Relaxed point defects in Ag2Mo2O7 (P21/c)

Each is one defect in a periodic cell, named by the atoms that it adds and removes. Nearby atoms may have rearranged, and its site needn't be the most stable one. Unless it was free, the lattice is the bulk crystal's, which may come from another functional.

Mo in place of one O atom (Ag24Mo25O83, charge +8), loosely relaxed in r2SCAN:
132
Lattice="-8.8825 0 7.4154 -9.4169 0 -7.3644 0 -13.1524 0" pbc="T T T"
Ag -9.842 -5.173 -6.816
Mo -9.817 -1.558 -6.629
O -8.895 -12.591 -6.205
O -9.974 -8.864 -5.761
O -7.723 -4.877 -5.622
Ag -10.447 -11.19 -5.25
O -11.162 -6.296 -5.177
Mo -7.04 -6.397 -5.107
Ag -7.67 -9.743 -5.026
O -9.963 -1.737 -4.911
Mo -10.474 -7.851 -4.419
O -7.161 -0.952 -4.369
O -6.089 -8.307 -4.199
O -8.611 -7.161 -4.244
O -12.037 -8.549 -4.042
Ag -8.151 -3.107 -3.935
O -11.942 -3.439 -3.368
Ag -13.561 -10.104 -3.349
O -5.855 -3.406 -3.311
O -9.555 -9.602 -3.233
O -12.857 -5.985 -3.205
O -9.515 -4.765 -3.126
O -6.937 -5.906 -3.009
Ag -11.227 -1.289 -3.004
Ag -5.165 -1.283 -3.027
O -14.572 -12.301 -2.873
Mo -5.109 -4.913 -2.865
Mo -11.261 -4.898 -2.712
O -11.35 -11.628 -2.593
O -8.472 -12.12 -2.52
O -5.53 -12.055 -2.534
O -10.362 -7.07 -2.476
O -4.184 -7.148 -2.515
Mo -14.499 -6.621 -2.264
Mo -9.836 -10.88 -2.113
Mo -8.477 -6.543 -2.131
O -9.146 -1.805 -1.903
O -15.033 -1.709 -1.942
O -3.165 -1.176 -1.801
O -13.786 -8.137 -1.731
O -7.888 -8.087 -1.573
Mo -14.577 -0.132 -1.461
Mo -2.236 -12.929 -1.416
Mo -8.471 -0.396 -1.247
O -5.241 -4.978 -1.131
O -12.585 -0.232 -1.11
O -11.339 -4.727 -1.002
O -6.628 -0.584 -1.048
O -14.443 -5.634 -0.854
Mo -5.564 -11.963 -0.808
O -2.347 -5.63 -0.772
Ag -5.613 -7.857 -0.742
O -8.496 -5.572 -0.714
O -16.064 -12.606 -0.605
O -10.822 -10.164 -0.613
Ag -11.659 -7.789 -0.593
O -9.882 -12.482 -0.535
O -3.753 -11.849 -0.474
Mo -11.997 -11.711 -0.391
O -1.224 -11.194 -0.449
O -13.548 -11.002 -0.426
O -6.535 -10.602 -0.437
Ag -3.397 -3.559 -0.272
Ag -15.654 -3.657 -0.154
O -16.972 -10.015 -0.134
Ag -8.528 -9.472 0.147
Ag -2.652 -9.495 0.052
Ag -14.773 -9.184 0.119
Ag -9.535 -3.572 0.141
O -1.13 -2.967 0.057
O -13.288 -3.224 0.29
O -7.195 -3.143 0.389
O -16.905 -1.784 0.559
O -10.917 -1.562 0.636
O -3.768 -7.68 0.743
Ag -6.603 -5.392 0.725
O -4.648 -1.908 0.673
O -8.312 -0.726 0.719
O -14.306 -0.647 0.701
O -2.21 -0.427 0.704
O -9.825 -7.565 0.841
Ag -12.684 -5.465 0.828
O -16.005 -7.365 0.852
Mo -12.721 -1.756 0.948
Mo -6.398 -1.731 0.996
O -5.618 -12.78 1.137
O -6.881 -8.231 1.241
O -11.734 -12.287 1.315
O -13.009 -8.138 1.283
O -4.288 -5.06 1.535
Mo -16.004 -0.047 1.579
Mo -3.743 -13.118 1.663
O -10.436 -5.011 1.739
Mo -9.85 -0.03 1.651
O -15.331 -11.66 2.056
O -9.179 -11.642 2.086
Mo -3.756 -6.583 2.099
O -3.315 -11.543 2.26
Mo -9.812 -6.551 2.259
O -7.955 -6.077 2.576
O -14.117 -5.921 2.637
O -12.695 -1.959 2.654
O -6.574 -1.746 2.715
Ag -6.997 -11.898 3.02
Mo -13.195 -8.157 3.05
Mo -7.081 -8.229 2.988
O -5.223 -7.217 3.02
Ag -13.176 -11.78 3.085
O -11.368 -7.183 3.149
O -9.878 -0.915 3.108
O -3.682 -0.947 3.065
O -8.843 -8.447 3.206
O -6.361 -9.724 3.501
O -12.534 -9.678 3.555
Ag -4.742 -3.111 3.56
Ag -10.827 -3.101 3.665
Ag -10.178 -10.051 3.918
O -8.549 -3.482 3.881
O -6.056 -4.829 4.139
O -12.218 -4.732 4.3
O -9.649 -5.979 4.353
Mo -7.842 -4.984 4.398
O -11.173 -12.018 4.533
Ag -7.974 -1.371 4.593
O -6.886 -7.187 4.836
O -8.262 -11.357 4.921
Mo -11.216 -6.626 5.228
O -10.53 -8.134 5.817
O -7.939 -4.955 6.149
O -9.363 -0.416 6.228
Mo -8.331 -11.455 6.637
Ag -8.378 -7.776 6.717

Mo in place of one O atom (Ag24Mo25O83, charge -2), loosely relaxed in r2SCAN:
132
Lattice="-8.8825 0 7.4154 -9.4169 0 -7.3644 0 -13.1524 0" pbc="T T T"
Ag -9.684 -5.315 -6.627
Mo -9.865 -1.635 -6.53
O -10.216 -8.152 -6.303
O -8.981 -12.625 -6.165
O -7.437 -5.176 -5.808
Mo -6.808 -6.759 -5.22
O -11.24 -5.955 -4.922
O -9.998 -1.613 -4.785
Mo -10.284 -8.156 -4.558
O -8.543 -7.2 -4.374
O -7.14 -0.952 -4.403
Ag -10.404 -11.942 -4.175
O -12.07 -8.333 -4.249
O -9.65 -9.707 -4.083
O -6.073 -8.492 -4.068
Ag -8.125 -2.971 -3.794
O -11.85 -3.447 -3.558
O -5.785 -3.434 -3.479
Ag -7.411 -10.192 -3.421
Ag -13.454 -10.109 -3.4
O -9.358 -4.749 -3.239
O -6.814 -5.989 -3.087
O -12.928 -5.942 -3.096
Mo -11.154 -4.931 -2.991
Mo -5.086 -4.92 -2.923
Ag -11.339 -1.231 -2.851
Ag -5.262 -1.187 -2.898
O -14.564 -12.262 -2.82
O -8.481 -12.219 -2.781
O -10.284 -7.085 -2.642
O -4.202 -7.128 -2.468
O -5.557 -11.557 -2.399
O -11.659 -11.179 -2.353
Mo -8.433 -6.593 -2.296
Mo -14.522 -6.61 -2.236
O -15.199 -1.604 -1.884
O -3.007 -1.612 -1.947
O -7.867 -8.169 -1.768
O -9.142 -1.563 -1.821
O -13.913 -8.155 -1.736
Ag -11.565 -8.646 -1.427
Mo -14.511 -0.065 -1.379
Mo -2.371 -0.078 -1.384
O -11.265 -4.812 -1.255
Mo -8.509 -0.01 -1.313
O -5.247 -4.867 -1.176
O -12.736 -0.63 -1.096
O -6.656 -0.532 -1.033
Ag -9.158 -9.747 -0.752
O -8.437 -5.677 -0.821
O -2.25 -5.655 -0.822
O -14.453 -5.628 -0.804
Mo -5.709 -11.512 -0.65
Ag -5.631 -7.8 -0.723
O -16.149 -12.595 -0.503
O -3.942 -12.579 -0.515
O -10.049 -12.385 -0.522
Mo -11.84 -11.319 -0.548
O -13.688 -11.363 -0.412
O -1.397 -11.376 -0.44
O -7.469 -11.252 -0.445
O -17.249 -10.063 -0.153
O -4.952 -10.019 -0.185
Ag -9.573 -3.557 -0.122
Ag -3.443 -3.548 -0.149
Ag -15.579 -3.627 0.003
Ag -14.864 -9.634 0.184
Ag -2.654 -9.578 0.23
O -13.206 -3.079 0.299
O -1.165 -3.137 0.334
O -7.35 -3.058 0.383
O -16.982 -1.874 0.638
O -4.845 -1.798 0.597
O -15.848 -7.696 0.727
Ag -12.594 -5.344 0.656
Ag -6.592 -5.316 0.709
O -10.777 -1.67 0.711
O -2.252 -0.629 0.7
O -3.69 -7.49 0.759
O -14.431 -0.648 0.757
O -8.307 -0.394 0.775
Mo -12.602 -1.561 0.896
Mo -6.617 -1.547 0.859
O -10.063 -7.999 1.024
O -12.829 -8.252 1.065
O -11.926 -12.621 1.209
O -5.638 -12.519 1.24
Mo -11.202 -9.636 1.23
O -6.916 -8.198 1.164
O -10.378 -5.21 1.511
Mo -16.021 -13.118 1.576
Mo -3.816 -13.098 1.561
Mo -10.034 -12.986 1.589
O -4.311 -4.955 1.635
O -9.963 -11.146 1.907
O -15.435 -11.58 2.126
O -3.144 -11.595 2.127
Mo -3.646 -6.481 2.168
Mo -9.792 -6.671 2.272
O -7.915 -6.077 2.536
O -13.903 -6.019 2.63
O -12.739 -1.689 2.635
O -6.698 -1.538 2.606
Mo -13.272 -8.021 2.823
O -12.339 -9.797 2.853
Mo -7.004 -8.198 2.897
O -5.229 -7.146 3.04
O -3.82 -0.969 2.964
Ag -13.207 -11.913 3.117
Ag -7.051 -11.935 3.092
O -9.783 -0.637 3.1
O -11.387 -7.245 3.157
O -8.744 -8.458 3.269
O -6.258 -9.698 3.399
Ag -4.824 -2.971 3.563
Ag -10.869 -2.916 3.681
O -8.628 -3.486 3.823
Ag -10.214 -10.065 4.228
O -9.67 -6.025 4.248
O -6.099 -4.715 4.162
O -12.185 -4.738 4.272
Mo -7.876 -4.968 4.362
Ag -7.98 -1.254 4.539
O -11.313 -12.194 4.649
O -6.935 -7.112 4.82
O -8.371 -11.565 4.964
Mo -11.264 -6.672 5.199
O -10.624 -8.224 5.724
O -8.032 -4.934 6.102
O -9.423 -0.61 6.345
Ag -8.317 -7.787 6.603
Mo -8.493 -11.578 6.721

Mo in place of one O atom (Ag24Mo25O83, charge -4), loosely relaxed in r2SCAN:
132
Lattice="-8.8825 0 7.4154 -9.4169 0 -7.3644 0 -13.1524 0" pbc="T T T"
Mo -9.854 -1.655 -6.861
Ag -9.895 -5.246 -6.501
O -8.967 -12.705 -6.409
O -10.134 -8.469 -6.005
O -7.694 -4.963 -5.542
O -9.982 -1.794 -5.117
Mo -7.031 -6.511 -4.971
O -11.222 -6.22 -4.777
O -7.121 -1.058 -4.661
Mo -10.362 -8.163 -4.321
Ag -9.446 -12.536 -4.2
O -12.229 -8.394 -4.115
O -6.023 -8.388 -4.102
O -8.555 -7.238 -4.135
Ag -8.167 -3.048 -3.947
Ag -7.346 -10.312 -3.803
O -11.867 -3.597 -3.677
Ag -13.383 -10.137 -3.574
O -9.658 -9.688 -3.456
O -9.42 -4.823 -3.153
O -5.854 -3.413 -3.221
Ag -5.229 -1.12 -3.178
Ag -13.884 -2.876 -3.145
Ag -11.33 -1.206 -3.098
O -14.396 -12.025 -3.025
O -12.994 -6.02 -2.967
O -6.867 -6.013 -2.894
Mo -11.203 -5.029 -2.921
Mo -5.137 -4.933 -2.773
O -5.623 -11.679 -2.721
O -10.383 -7.089 -2.363
O -4.189 -7.147 -2.426
O -9.128 -1.672 -2.168
O -2.992 -1.537 -2.188
O -11.531 -11.062 -2.084
Mo -14.573 -6.658 -2.141
O -15.001 -1.419 -2.058
Mo -9.489 -11.024 -2.046
Mo -8.531 -6.579 -2.045
Mo -2.332 -0.012 -1.655
O -13.995 -8.218 -1.622
Mo -14.349 -12.888 -1.518
Mo -8.554 -0.137 -1.497
O -7.987 -8.131 -1.417
O -11.351 -4.76 -1.205
O -6.588 -0.564 -1.194
O -12.539 -0.546 -1.126
O -7.625 -11.208 -1.038
O -5.257 -4.996 -1.021
Mo -5.789 -11.591 -0.942
O -3.896 -12.497 -0.811
Ag -11.701 -8.271 -0.806
O -16.169 -12.606 -0.734
O -1.356 -11.363 -0.679
Ag -5.722 -7.825 -0.67
O -14.562 -5.724 -0.675
O -8.462 -5.52 -0.671
O -9.998 -12.322 -0.561
O -2.357 -5.682 -0.609
Mo -12.146 -11.688 -0.481
O -5.095 -10.063 -0.5
O -13.937 -11.217 -0.342
O -17.228 -10.039 -0.25
Ag -9.453 -3.5 -0.217
Ag -15.566 -3.631 -0.077
O -1.151 -3.128 -0.087
Ag -3.456 -3.635 0.027
O -13.268 -3.211 0.032
Ag -2.669 -9.648 0.105
Ag -9.284 -9.398 0.217
O -7.147 -3.109 0.265
O -16.951 -1.891 0.332
O -11.584 -10.204 0.448
Ag -14.94 -9.413 0.39
O -4.681 -1.776 0.441
O -10.796 -1.862 0.495
O -8.361 -0.617 0.487
O -2.184 -0.568 0.462
Mo -6.453 -1.556 0.636
O -14.351 -0.662 0.57
Ag -12.602 -5.527 0.655
Mo -12.6 -1.738 0.674
O -3.793 -7.703 0.803
O -9.9 -7.249 0.917
Ag -6.533 -5.336 0.883
O -5.604 -12.497 0.96
O -15.945 -7.483 0.989
Mo -3.733 -12.975 1.306
O -11.754 -12.771 1.27
O -7.036 -8.108 1.271
O -13.026 -7.915 1.327
Mo -15.978 -0.062 1.302
Mo -9.88 -0.03 1.507
O -3.154 -11.413 1.778
O -4.176 -5.134 1.753
O -15.439 -11.664 1.91
O -10.469 -4.775 1.887
O -9.219 -11.646 2.015
Mo -3.706 -6.746 2.257
Mo -9.84 -6.333 2.373
O -12.791 -1.901 2.402
O -6.659 -1.37 2.36
O -7.991 -5.904 2.68
O -14.08 -5.916 2.765
O -3.667 -0.752 2.762
Ag -6.956 -12.027 2.944
Ag -13.124 -11.788 2.878
O -9.751 -1.03 2.91
Mo -7.14 -8.181 3.012
Mo -13.148 -8.077 3.065
O -5.332 -7.212 3.13
O -8.929 -8.317 3.243
O -11.386 -7.041 3.231
O -6.472 -9.717 3.429
O -12.427 -9.61 3.462
Ag -10.899 -3.004 3.626
Ag -10.154 -10.157 3.69
O -8.543 -3.423 4.128
O -11.196 -12.19 4.32
O -6.081 -4.761 4.326
O -12.23 -4.724 4.447
O -9.675 -5.912 4.496
Ag -7.712 -1.274 4.512
Mo -7.851 -4.944 4.597
O -8.322 -11.429 4.78
O -7.024 -7.147 4.901
Mo -11.25 -6.611 5.34
O -10.607 -8.159 5.837
O -9.394 -0.577 6.067
O -7.966 -4.998 6.349
Mo -8.44 -11.543 6.519
Ag -8.391 -7.749 6.828

Mo in place of one O atom (Ag24Mo25O83, charge +3, atomic moments summing to 0.9 μB), loosely relaxed in r2SCAN:
132
Lattice="-8.8825 0 7.4154 -9.4169 0 -7.3644 0 -13.1524 0" pbc="T T T"
Ag -9.807 -5.286 -6.677
Mo -9.865 -1.629 -6.656
O -8.98 -12.597 -6.223
O -10.237 -8.234 -6.234
O -7.506 -5.025 -5.83
Mo -6.934 -6.552 -5.241
O -11.253 -5.999 -4.881
O -9.995 -1.675 -4.917
Mo -10.323 -8.157 -4.5
O -7.143 -0.978 -4.489
Ag -10.369 -11.874 -4.422
O -8.544 -7.151 -4.394
O -6.041 -8.516 -4.199
O -12.086 -8.362 -4.159
O -9.631 -9.652 -3.915
Ag -8.144 -2.996 -3.893
O -5.737 -3.478 -3.7
Ag -7.409 -10.256 -3.574
Ag -13.436 -10.141 -3.551
O -11.85 -3.454 -3.543
O -9.362 -4.75 -3.187
O -6.842 -5.95 -3.134
O -12.937 -5.937 -3.051
O -8.494 -12.335 -2.954
Mo -5.103 -4.932 -3.008
Ag -11.329 -1.206 -2.992
O -14.553 -12.31 -2.905
Mo -11.162 -4.922 -2.941
Ag -5.351 -1.318 -2.833
O -10.263 -7.086 -2.572
O -5.655 -11.604 -2.465
O -11.652 -11.355 -2.535
O -4.274 -7.11 -2.417
Mo -8.433 -6.577 -2.259
Mo -14.507 -6.593 -2.165
O -2.996 -1.54 -2.051
O -15.008 -1.665 -1.916
O -7.79 -8.145 -1.793
O -9.201 -1.604 -1.83
O -13.841 -8.068 -1.521
Mo -8.52 -0.034 -1.453
Mo -2.37 -0.01 -1.465
Mo -14.542 -0.055 -1.441
Ag -11.601 -8.66 -1.326
O -5.272 -4.725 -1.285
O -11.295 -4.782 -1.205
O -6.702 -0.591 -1.059
Ag -9.156 -9.762 -0.993
O -12.635 -0.415 -0.976
Mo -11.907 -11.49 -0.789
O -8.421 -5.707 -0.762
O -14.516 -5.5 -0.809
O -2.328 -5.543 -0.773
O -10.058 -12.419 -0.657
Mo -5.768 -11.541 -0.718
O -16.135 -12.608 -0.607
O -3.966 -12.57 -0.605
O -13.679 -11.268 -0.568
O -7.551 -11.323 -0.552
Ag -5.675 -7.785 -0.561
O -1.387 -11.32 -0.52
O -5.043 -10.042 -0.26
O -17.194 -10.063 -0.168
Ag -15.623 -3.526 -0.241
Ag -9.564 -3.549 -0.222
Ag -3.462 -3.556 -0.125
O -1.153 -3.109 0.142
Ag -2.713 -9.58 0.187
Ag -14.861 -9.596 0.255
O -7.39 -3.036 0.388
O -13.088 -3.079 0.539
O -16.966 -1.826 0.52
O -4.81 -1.859 0.569
O -2.235 -0.584 0.609
Ag -12.662 -5.407 0.717
Ag -6.587 -5.277 0.708
O -14.441 -0.63 0.669
O -15.791 -7.586 0.778
O -3.712 -7.516 0.811
Mo -6.552 -1.574 0.835
O -8.33 -0.39 0.782
Mo -12.721 -1.465 0.948
O -10.844 -1.332 0.86
Mo -10.998 -9.973 1.111
O -5.659 -12.579 1.16
O -10.071 -8.164 1.16
O -11.728 -12.008 1.285
O -6.934 -8.268 1.294
Mo -16.068 -13.12 1.527
Mo -3.797 -13.063 1.479
Mo -9.875 -12.938 1.522
O -10.461 -5.433 1.512
O -9.511 -11.051 1.711
O -12.605 -9.18 1.695
O -4.367 -4.996 1.657
O -3.178 -11.52 1.988
O -15.38 -11.61 2.055
Mo -3.67 -6.497 2.212
Mo -9.8 -6.789 2.328
O -13.972 -6.199 2.545
O -8.006 -6.136 2.547
O -6.679 -1.526 2.58
O -12.842 -1.338 2.665
O -3.757 -0.905 2.9
Ag -7.022 -11.924 3.042
Mo -6.986 -8.254 3.022
O -5.224 -7.187 3.132
O -9.691 -0.352 3.111
Ag -13.199 -11.92 3.157
O -11.424 -7.365 3.23
O -8.748 -8.479 3.408
Mo -13.169 -8.35 3.394
O -6.246 -9.742 3.53
Ag -4.771 -2.992 3.469
O -8.623 -3.5 3.761
O -6.117 -4.72 4.124
Ag -10.794 -3.015 4.071
Ag -10.165 -10.082 4.179
O -12.187 -4.833 4.183
O -12.673 -9.676 4.333
O -9.72 -6.017 4.267
Mo -7.87 -4.97 4.344
Ag -7.961 -1.317 4.517
O -11.292 -12.111 4.573
O -8.335 -11.492 4.903
O -6.917 -7.105 4.887
Mo -11.258 -6.569 5.258
O -10.653 -8.092 5.84
O -8.065 -4.918 6.074
O -9.406 -0.541 6.252
Mo -8.494 -11.539 6.646
Ag -8.333 -7.802 6.671

Mo in place of one O atom (Ag24Mo25O83, charge +1, atomic moments summing to 0.9 μB), loosely relaxed in r2SCAN:
132
Lattice="-8.8825 0 7.4154 -9.4169 0 -7.3644 0 -13.1524 0" pbc="T T T"
Ag -9.81 -5.302 -6.715
Mo -9.857 -1.617 -6.594
O -10.249 -8.197 -6.259
O -8.969 -12.596 -6.194
O -7.509 -5.057 -5.858
Mo -6.938 -6.577 -5.251
O -11.271 -5.984 -4.902
O -9.985 -1.64 -4.854
Mo -10.338 -8.154 -4.521
O -8.559 -7.147 -4.41
O -7.123 -0.952 -4.445
Ag -10.347 -11.922 -4.34
O -6.073 -8.48 -4.159
O -12.103 -8.363 -4.203
O -9.635 -9.653 -3.976
Ag -8.137 -2.972 -3.836
O -5.759 -3.487 -3.736
Ag -7.413 -10.263 -3.532
Ag -13.437 -10.16 -3.529
O -11.869 -3.443 -3.54
O -9.383 -4.745 -3.204
O -12.957 -5.934 -3.082
O -6.861 -5.936 -3.145
Mo -11.183 -4.922 -2.959
Mo -5.099 -4.925 -3.028
O -14.582 -12.263 -2.901
O -8.486 -12.325 -2.851
Ag -11.333 -1.207 -2.892
Ag -5.299 -1.321 -2.843
O -10.28 -7.087 -2.607
O -5.628 -11.607 -2.46
O -11.61 -11.28 -2.497
O -4.277 -7.06 -2.425
Mo -8.45 -6.562 -2.277
Mo -14.536 -6.586 -2.198
O -2.96 -1.571 -2.025
O -7.827 -8.13 -1.788
O -9.137 -1.678 -1.846
O -14.968 -1.603 -1.85
O -13.869 -8.064 -1.568
Mo -14.511 -13.109 -1.404
Ag -11.603 -8.67 -1.353
Mo -8.486 -0.111 -1.386
Mo -2.349 -0.035 -1.44
O -5.27 -4.692 -1.312
O -11.314 -4.801 -1.224
O -6.637 -0.609 -1.069
Ag -9.156 -9.804 -1.008
O -12.621 -0.439 -0.959
O -8.451 -5.681 -0.788
O -14.539 -5.504 -0.836
O -2.346 -5.503 -0.812
Mo -5.751 -11.553 -0.708
Mo -11.817 -11.495 -0.737
O -16.134 -12.58 -0.568
O -3.934 -12.573 -0.594
O -10.04 -12.516 -0.603
Ag -5.68 -7.815 -0.624
O -13.668 -11.325 -0.544
O -7.515 -11.326 -0.525
O -1.384 -11.327 -0.489
Ag -15.611 -3.498 -0.253
O -5.028 -10.048 -0.247
O -17.206 -10.049 -0.133
Ag -9.595 -3.525 -0.135
Ag -3.477 -3.5 -0.126
Ag -14.833 -9.62 0.228
Ag -2.722 -9.581 0.165
O -1.145 -3.109 0.235
O -7.336 -3.095 0.436
O -13.162 -3.104 0.478
O -16.959 -1.825 0.57
O -4.817 -1.802 0.599
O -2.227 -0.597 0.634
Ag -12.675 -5.413 0.689
Ag -6.585 -5.311 0.676
O -14.42 -0.607 0.723
O -8.27 -0.464 0.725
O -15.787 -7.618 0.772
O -3.725 -7.501 0.78
O -10.832 -1.504 0.789
Mo -6.593 -1.58 0.878
Mo -12.678 -1.517 0.908
Mo -10.96 -9.987 1.105
O -10.121 -8.127 1.134
O -5.637 -12.543 1.185
O -11.717 -12.038 1.342
O -6.948 -8.253 1.252
Mo -3.803 -13.073 1.501
O -10.461 -5.387 1.493
Mo -16.032 -13.112 1.555
Mo -9.927 -12.985 1.563
O -4.37 -4.985 1.631
O -9.514 -11.055 1.719
O -12.652 -9.15 1.703
O -3.158 -11.535 2.003
O -15.395 -11.582 2.088
Mo -3.685 -6.488 2.186
Mo -9.832 -6.774 2.3
O -13.975 -6.205 2.523
O -8.014 -6.131 2.524
O -6.663 -1.536 2.628
O -12.778 -1.414 2.646
O -3.744 -0.896 2.935
Ag -7.087 -11.921 3.011
Mo -7.012 -8.239 2.979
O -5.248 -7.175 3.095
O -9.638 -0.493 3.102
Ag -13.181 -11.933 3.168
O -11.448 -7.326 3.222
Mo -13.174 -8.37 3.325
O -8.769 -8.473 3.37
O -6.261 -9.722 3.487
Ag -4.793 -2.94 3.554
O -8.653 -3.486 3.734
Ag -10.866 -2.916 3.788
Ag -10.171 -10.097 4.148
O -12.192 -4.781 4.147
O -6.141 -4.711 4.097
O -9.733 -6.007 4.238
O -12.66 -9.639 4.339
Mo -7.902 -4.955 4.312
O -11.25 -12.147 4.585
Ag -7.897 -1.34 4.601
O -8.336 -11.479 4.937
O -6.942 -7.104 4.862
Mo -11.288 -6.559 5.238
O -10.653 -8.065 5.83
O -8.084 -4.891 6.045
O -9.388 -0.553 6.289
Ag -8.334 -7.806 6.65
Mo -8.489 -11.533 6.684

Mo in place of one O atom (Ag24Mo25O83, charge +5, atomic moments summing to 0.9 μB), loosely relaxed in r2SCAN:
132
Lattice="-8.8825 0 7.4154 -9.4169 0 -7.3644 0 -13.1524 0" pbc="T T T"
Ag -9.977 -5.39 -6.606
Mo -9.817 -1.509 -6.472
O -8.704 -12.362 -6.288
O -10.313 -8.229 -6.078
O -7.751 -5.049 -5.67
Mo -7.105 -6.589 -5.117
O -10.078 -0.996 -4.815
O -11.376 -6.03 -4.727
Ag -10.373 -11.847 -4.459
Mo -10.511 -8.233 -4.33
O -7.056 -0.548 -4.308
O -6.132 -8.391 -4.172
O -8.664 -7.273 -4.243
Ag -8.241 -3.333 -4.23
O -12.295 -8.393 -4.132
O -9.902 -9.784 -3.811
Ag -7.403 -10.051 -3.602
O -5.952 -3.489 -3.454
Ag -13.64 -9.999 -3.305
O -11.866 -3.44 -3.331
Ag -4.822 -1.486 -3.234
O -9.497 -4.887 -3.067
O -14.451 -12.206 -2.985
O -6.972 -6.041 -2.997
O -13.098 -5.943 -2.974
O -8.403 -11.915 -2.869
Mo -11.276 -5 -2.853
Mo -5.227 -4.972 -2.874
Ag -11.335 -1.235 -2.869
O -8.943 -1.886 -2.639
O -5.623 -11.453 -2.454
O -10.383 -7.24 -2.469
O -4.297 -7.108 -2.468
Mo -7.813 -0.59 -2.46
Mo -8.533 -6.725 -2.152
Mo -14.677 -6.591 -2.127
O -15.055 -1.587 -2.135
O -2.819 -1.604 -1.981
O -7.927 -8.286 -1.626
O -14.046 -8.122 -1.573
Mo -14.446 -0.054 -1.587
O -6.142 -0.946 -1.486
O -10.626 -12.019 -1.41
Mo -2.227 -0.065 -1.439
O -11.416 -5.048 -1.099
O -5.349 -4.903 -1.135
O -12.65 -0.478 -1.112
Mo -8.774 -12.035 -0.972
O -3.863 -12.498 -0.657
Mo -5.439 -11.403 -0.728
O -13.504 -11.131 -0.743
O -8.498 -5.76 -0.715
O -14.698 -5.579 -0.715
O -2.416 -5.6 -0.729
O -15.948 -12.56 -0.63
O -1.254 -11.316 -0.552
Ag -11.811 -7.772 -0.627
Ag -5.684 -7.73 -0.621
O -17.087 -9.968 -0.52
O -7.338 -11.034 -0.376
O -8.316 -0.649 -0.414
O -4.727 -9.902 -0.341
Ag -9.631 -3.775 -0.191
Mo -11.908 -11.506 -0.112
Ag -3.41 -3.663 -0.053
Ag -15.746 -3.585 -0.073
O -7.25 -3.156 -0.03
O -13.069 -3.08 0.019
Ag -14.893 -9.5 0.232
Ag -2.528 -9.499 0.243
Ag -8.924 -9.296 0.27
Mo -6.492 -1.661 0.277
O -11.189 -10.027 0.399
O -10.593 -1.675 0.603
O -2.295 -0.6 0.614
O -1.107 -3.064 0.721
O -4.834 -2.021 0.693
Mo -12.634 -1.597 0.723
O -14.393 -0.797 0.698
O -3.797 -7.452 0.847
Ag -6.652 -5.373 0.789
Ag -12.838 -5.35 0.8
O -16.908 -1.783 0.836
O -15.998 -7.545 0.858
O -9.991 -7.354 0.865
O -5.668 -12.642 0.975
O -9.377 -12.132 1.154
O -12.084 -12.602 1.299
O -13.099 -8.222 1.294
O -7.022 -8.162 1.264
Mo -3.821 -13.109 1.507
Mo -15.856 -12.957 1.452
Mo -9.341 -0.72 1.587
O -15.063 -11.471 1.826
O -4.425 -4.94 1.776
O -10.536 -4.838 1.799
O -7.552 -1.279 1.872
O -3.232 -11.6 2.109
Mo -3.805 -6.499 2.286
Mo -9.924 -6.397 2.305
O -12.555 -1.952 2.422
O -14.159 -6.036 2.629
O -8.074 -5.958 2.605
Ag -6.962 -11.911 2.924
O -3.879 -0.982 2.888
Mo -13.221 -8.163 3.033
Mo -7.186 -8.164 3.014
O -5.379 -7.162 3.144
O -8.965 -8.354 3.213
O -11.488 -7.097 3.161
O -9.857 -0.895 3.194
Ag -13.058 -11.88 3.252
Ag -4.761 -3.125 3.432
O -6.525 -9.691 3.513
O -12.513 -9.649 3.59
Ag -10.897 -3.138 3.64
O -8.619 -3.392 3.906
Ag -10.22 -10.007 4.181
O -12.338 -4.743 4.321
O -6.192 -4.711 4.258
O -9.776 -5.905 4.39
Mo -7.959 -4.912 4.491
O -11.156 -12.2 4.575
Ag -7.88 -1.427 4.734
O -8.279 -11.755 4.815
O -7.105 -7.08 4.883
Mo -11.347 -6.593 5.262
O -10.685 -8.126 5.78
O -8.131 -4.842 6.227
O -9.306 -0.619 6.437
Mo -8.374 -11.511 6.549
Ag -8.472 -7.737 6.762
